Relaxed surfaces of InAlAsBi (I212121)

Miller indices refer to the conventional cell with roughly a = 6.2 Å, b = 6.2 Å, c = 12.4 Å. A slab's termination, or an adsorbate's site, needn't be the most stable one. Unless it was free, the lattice is the bulk crystal's, which may come from another functional.

A (102) slab with N added as an adsorbate (8 Al, 8 As, 8 Bi, 8 In and 1 N atoms), relaxed in RPBE with the first 16 atoms held:
33
Lattice="6.3398 0 0 0 17.9918 0 0 0 21.5194" pbc="T T F"
Bi 0.112 10.236 5.644
Bi 6.1 1.282 5.737
As 0.003 5.689 6.013
As 6.33 14.316 6.089
Al 1.103 7.815 6.648
In 1.078 16.747 6.617
In 1.412 3.501 6.769
Al 1.394 12.412 6.847
Al 4.904 14.419 8.14
In 4.941 10.267 8.212
Bi 3.53 16.889 8.234
Al 4.988 1.333 8.324
In 4.962 5.573 8.371
As 3.302 12.47 8.441
Bi 3.149 7.92 8.472
As 3.377 3.3 8.637
As 0.179 1.342 10.333
Bi 0.118 14.672 10.519
As 0.152 10.078 10.557
Al 1.791 3.279 10.652
Bi 0.343 5.688 10.776
In 1.825 12.278 10.826
In 1.89 17.17 10.783
Al 1.735 8.135 10.869
Al 4.587 9.998 12.13
In 4.531 1.346 12.152
In 4.229 5.776 12.365
Al 4.632 14.256 12.533
As 3.153 8.165 12.925
Bi 2.765 3.403 13.294
N 4.08 15.744 13.323
As 3.12 17.186 13.341
Bi 3.289 12.042 13.424

A (102) slab (8 Al, 8 As, 8 Bi and 8 In atoms), relaxed in RPBE with the first 16 atoms held:
32
Lattice="6.3398 0 0 0 17.9918 0 0 0 21.5194" pbc="T T F"
Bi 0.112 10.236 5.644
Bi 6.1 1.282 5.737
As 0.003 5.689 6.013
As 6.33 14.316 6.089
Al 1.103 7.815 6.648
In 1.078 16.747 6.617
In 1.412 3.501 6.769
Al 1.394 12.412 6.847
Al 4.904 14.419 8.14
In 4.941 10.267 8.212
Bi 3.53 16.889 8.234
Al 4.988 1.333 8.324
In 4.962 5.573 8.371
As 3.302 12.47 8.441
Bi 3.149 7.92 8.472
As 3.377 3.3 8.637
As 0.21 1.262 10.381
Bi 6.316 14.642 10.547
As 0.136 10.083 10.571
In 1.797 16.984 10.649
Al 1.822 3.229 10.695
Bi 0.377 5.668 10.772
In 1.764 12.293 10.809
Al 1.744 8.142 10.889
Al 4.565 10.14 12.168
In 4.586 1.058 12.253
In 4.275 5.799 12.391
Al 4.266 14.733 12.362
As 3.175 8.224 12.935
As 3.174 16.861 13.006
Bi 2.942 3.284 13.282
Bi 3.284 12.317 13.374
